Relaxed structures: I4/mmm Bi2O2Te(103) on Pm-3m BaSnO3(110)

2 cells of Bi2O2Te(103) on 3 of BaSnO3(110), with [010] along [001]; the film is strained by +3.6% and +0.4% in the plane and −1.8% along its normal. The learned potential PET-MAD placed the film on the substrate, for up to three pairs of terminations. DFT then relaxed up to 6 Å on each side of the interface, with the rest of the substrate held and the rest of the film rigid, and the same atoms of each slab alone.

The interface (21 Ba, 32 Bi, 95 O, 21 Sn and 16 Te atoms), relaxed in r2SCAN+rVV10:
185
Lattice="4.1233 0 0 0 17.4936 0 0 0 56" pbc="T T F"
O 2.063 4.47 6.747
O 2.063 10.302 6.747
O 2.063 16.133 6.747
Ba 0.001 5.684 7.755
Ba 0.001 11.515 7.755
Ba 0.001 17.346 7.755
O 0.001 2.621 7.899
O 0.001 8.452 7.899
O 0.001 14.284 7.899
Sn 2.063 2.974 7.996
Sn 2.063 8.805 7.996
Sn 2.063 14.636 7.996
O 2.062 1.304 9.195
O 2.062 7.136 9.195
O 2.062 12.967 9.195
O 2.058 4.23 9.567
O 2.058 10.061 9.567
O 2.058 15.892 9.567
O 4.123 0.017 10.826
Sn 2.061 5.826 10.83
O 4.123 5.848 10.826
Sn 2.061 11.657 10.83
O 4.123 11.679 10.826
Sn 2.061 17.488 10.83
Ba 4.121 2.889 10.877
Ba 4.121 8.72 10.877
Ba 4.121 14.551 10.877
O 2.062 1.458 12.299
O 2.062 4.373 12.299
O 2.062 7.289 12.299
O 2.062 10.205 12.299
O 2.062 13.12 12.299
O 2.062 16.036 12.299
Ba 0 0 13.757
O 0 2.916 13.757
Sn 2.062 2.916 13.757
Ba 0 5.831 13.757
O 0 8.747 13.757
Sn 2.062 8.747 13.757
Ba 0 11.662 13.757
O 0 14.578 13.757
Sn 2.062 14.578 13.757
O 2.062 1.458 15.215
O 2.062 4.373 15.215
O 2.062 7.289 15.215
O 2.062 10.205 15.215
O 2.062 13.12 15.215
O 2.062 16.036 15.215
O 0 0 16.673
Sn 2.062 0 16.673
Ba 0 2.916 16.673
O 0 5.831 16.673
Sn 2.062 5.831 16.673
Ba 0 8.747 16.673
O 0 11.662 16.673
Sn 2.062 11.662 16.673
Ba 0 14.578 16.673
O 2.062 1.458 18.13
O 2.062 4.373 18.13
O 2.062 7.289 18.13
O 2.062 10.205 18.13
O 2.062 13.12 18.13
O 2.062 16.036 18.13
Ba 0 0 19.588
O 0 2.916 19.588
Sn 2.062 2.916 19.588
Ba 0 5.831 19.588
O 0 8.747 19.588
Sn 2.062 8.747 19.588
Ba 0 11.662 19.588
O 0 14.578 19.588
Sn 2.062 14.578 19.588
O 2.062 1.458 21.046
O 2.062 4.373 21.046
O 2.062 7.289 21.046
O 2.062 10.205 21.046
O 2.062 13.12 21.046
O 2.062 16.036 21.046
Sn 2.066 -0.001 22.49
Ba 4.122 2.897 22.511
Sn 2.055 5.83 22.534
Ba 4.118 8.73 22.516
Sn 2.061 11.653 22.483
O 4.123 11.696 22.49
Ba 4.121 14.578 22.471
O 0.003 17.491 22.492
O 4.117 5.816 22.557
O 2.051 10.152 23.859
O 2.051 15.968 23.876
O 2.074 1.4 23.997
O 2.058 4.331 23.985
O 2.049 7.237 24.067
O 2.064 13.053 24.054
O 4.109 8.739 25.329
Ba 0.012 11.629 25.29
O 4.119 14.475 25.332
Sn 2.058 14.625 25.388
Ba 0.051 17.435 25.371
Sn 2.062 2.943 25.501
Ba 4.087 5.932 25.492
Sn 2.048 8.819 25.461
O 4.119 2.688 25.726
O 2.035 10.527 26.565
O 2.177 16.225 26.611
O 2.015 4.665 26.753
O 2.087 7.621 27.126
O 0.273 17.335 28.216
Te 0.894 13.285 28.44
Bi 2.549 10.84 28.635
Bi 0.338 1.981 28.722
Te 2.427 4.658 28.74
Bi 2.273 16.433 28.747
Bi 0.834 7.491 28.849
O 0.818 9.658 29.372
O 2.373 1.117 29.48
O 0.376 2.295 30.974
O 2.593 11.137 31.091
Bi 0.478 4.526 31.516
Te 2.445 7.358 31.48
Bi 2.514 13.357 31.522
Te 0.455 16.053 31.655
Bi 2.406 1.403 31.771
Bi 0.643 10.259 31.75
O 2.458 3.663 32.303
O 0.518 12.493 32.304
O 0.45 4.978 33.772
O 2.512 13.725 33.772
Bi 0.451 7.213 34.312
Bi 2.513 15.96 34.312
Te 0.449 1.287 34.461
Te 2.511 10.033 34.461
Bi 2.514 4.16 34.603
Bi 0.452 12.906 34.603
O 2.51 6.372 35.151
O 0.449 15.119 35.151
O 0.45 7.715 36.619
O 2.512 16.462 36.619
Bi 2.513 1.203 37.159
Bi 0.451 9.95 37.159
Te 0.449 4.023 37.309
Te 2.511 12.77 37.309
Bi 2.514 6.896 37.45
Bi 0.452 15.643 37.45
O 0.449 0.362 37.998
O 2.51 9.109 37.998
O 2.512 1.705 39.466
O 0.45 10.451 39.466
Bi 2.513 3.939 40.006
Bi 0.451 12.686 40.006
Te 0.449 6.76 40.156
Te 2.511 15.506 40.156
Bi 0.452 0.886 40.298
Bi 2.514 9.633 40.298
O 0.449 3.099 40.846
O 2.51 11.845 40.846
O 2.512 4.441 42.313
O 0.45 13.188 42.313
Bi 2.513 6.676 42.853
Bi 0.451 15.423 42.853
Te 2.511 0.749 43.003
Te 0.449 9.496 43.003
Bi 0.452 3.622 43.145
Bi 2.514 12.369 43.145
O 0.449 5.835 43.693
O 2.51 14.582 43.693
O 2.52 7.212 45.123
O 0.458 15.959 45.123
Bi 0.373 0.626 45.609
Bi 2.435 9.373 45.609
Te 2.674 3.502 45.865
Te 0.613 12.249 45.865
Bi 0.304 6.328 46.129
Bi 2.366 15.075 46.129
O 0.42 8.621 46.526
O 2.482 17.368 46.526
O 0.398 1.08 47.967
O 2.459 9.826 47.967
Bi 0.132 3.28 48.467
Bi 2.194 12.027 48.467
Te 2.522 6.271 48.608
Te 0.46 15.018 48.608
Bi 2.421 0.277 48.711
Bi 0.36 9.024 48.711
O 2.452 2.41 49.23
O 0.391 11.157 49.23

The strained slab of I4/mmm Bi2O2Te(103) alone (32 Bi, 32 O and 16 Te atoms), relaxed in r2SCAN+rVV10:
80
Lattice="4.1233 0 0 0 17.4936 0 0 0 34.56" pbc="T T F"
O 2.481 8.374 6.747
O 0.526 17.121 6.748
Bi 0.56 1.774 7.298
Bi 2.446 10.521 7.298
Te 2.631 4.437 7.378
Te 0.378 13.186 7.378
Bi 0.132 7.505 7.517
Bi 2.873 16.253 7.518
O 2.606 0.935 8.053
O 0.401 9.681 8.053
O 0.512 2.137 9.482
O 2.494 10.883 9.482
Bi 0.4 4.44 9.892
Bi 2.612 13.186 9.891
Te 2.726 7.244 10.123
Te 0.28 15.991 10.123
Bi 2.6 1.394 10.387
Bi 0.408 10.139 10.387
O 2.603 3.551 10.876
O 0.404 12.296 10.877
O 0.472 4.925 12.326
O 2.534 13.672 12.326
Bi 0.473 7.16 12.866
Bi 2.535 15.906 12.866
Te 0.471 1.233 13.016
Te 2.533 9.98 13.016
Bi 2.536 4.106 13.158
Bi 0.474 12.853 13.158
O 2.533 6.319 13.706
O 0.471 15.066 13.706
O 0.472 7.661 15.173
O 2.534 16.408 15.173
Bi 2.535 1.149 15.713
Bi 0.473 9.896 15.713
Te 0.471 3.97 15.863
Te 2.533 12.716 15.863
Bi 2.536 6.843 16.005
Bi 0.474 15.589 16.005
O 0.471 0.309 16.553
O 2.533 9.055 16.553
O 2.534 1.651 18.021
O 0.472 10.398 18.021
Bi 2.535 3.886 18.561
Bi 0.473 12.633 18.561
Te 0.471 6.706 18.71
Te 2.533 15.453 18.71
Bi 0.474 0.832 18.852
Bi 2.536 9.579 18.852
O 0.471 3.045 19.4
O 2.533 11.792 19.4
O 2.534 4.388 20.868
O 0.472 13.134 20.868
Bi 2.535 6.622 21.408
Bi 0.473 15.369 21.408
Te 2.533 0.696 21.558
Te 0.471 9.443 21.558
Bi 0.474 3.569 21.7
Bi 2.536 12.316 21.7
O 0.471 5.782 22.247
O 2.533 14.528 22.247
O 2.542 7.159 23.677
O 0.481 15.906 23.677
Bi 0.396 0.573 24.164
Bi 2.457 9.319 24.164
Te 2.697 3.449 24.42
Te 0.635 12.195 24.42
Bi 0.327 6.274 24.684
Bi 2.388 15.021 24.684
O 0.442 8.568 25.081
O 2.504 17.315 25.081
O 0.42 1.026 26.522
O 2.481 9.773 26.522
Bi 0.154 3.227 27.021
Bi 2.216 11.973 27.021
Te 2.544 6.218 27.162
Te 0.483 14.964 27.162
Bi 2.444 0.224 27.265
Bi 0.382 8.97 27.265
O 2.475 2.357 27.784
O 0.413 11.104 27.784
